Relaxed surfaces of CaLaSn2 (Pmmn)

Miller indices refer to the conventional cell with roughly a = 4.8 Å, b = 4.4 Å, c = 11.8 Å. A slab's termination, or an adsorbate's site, needn't be the most stable one. Unless it was free, the lattice is the bulk crystal's, which may come from another functional.

A (001) slab (2 Ca, 2 La and 4 Sn atoms), relaxed in r2SCAN:
8
Lattice="4.4115 0 0 0 4.8369 0 0 0 24.7466" pbc="T T F"
Ca 1.103 1.209 7.943
Sn 3.309 3.628 8.354
Sn 1.103 3.628 10.395
La 3.309 1.209 11.024
La 1.103 3.628 13.722
Sn 3.309 1.209 14.351
Sn 1.103 1.209 16.392
Ca 3.309 3.628 16.803

A (001) slab with Ca4Sn4 beyond the crystal's formula (6 Ca, 2 La and 8 Sn atoms), relaxed in r2SCAN:
16
Lattice="4.8369 0 0 0 8.8229 0 0 0 24.6632" pbc="T T F"
La 3.628 7.729 7.899
Ca 3.628 3.312 8.089
Sn 1.209 1.105 8.365
Sn 1.209 5.527 8.361
Sn 1.209 3.32 10.408
Sn 1.209 7.72 10.367
Ca 3.628 1.112 11.019
Ca 3.628 5.515 11.006
Ca 1.209 3.299 13.644
Ca 1.209 7.719 13.658
Sn 3.628 1.091 14.255
Sn 3.628 5.514 14.296
Sn 3.628 3.307 16.298
Sn 3.628 7.708 16.303
Ca 1.209 1.099 16.574
La 1.209 5.505 16.765
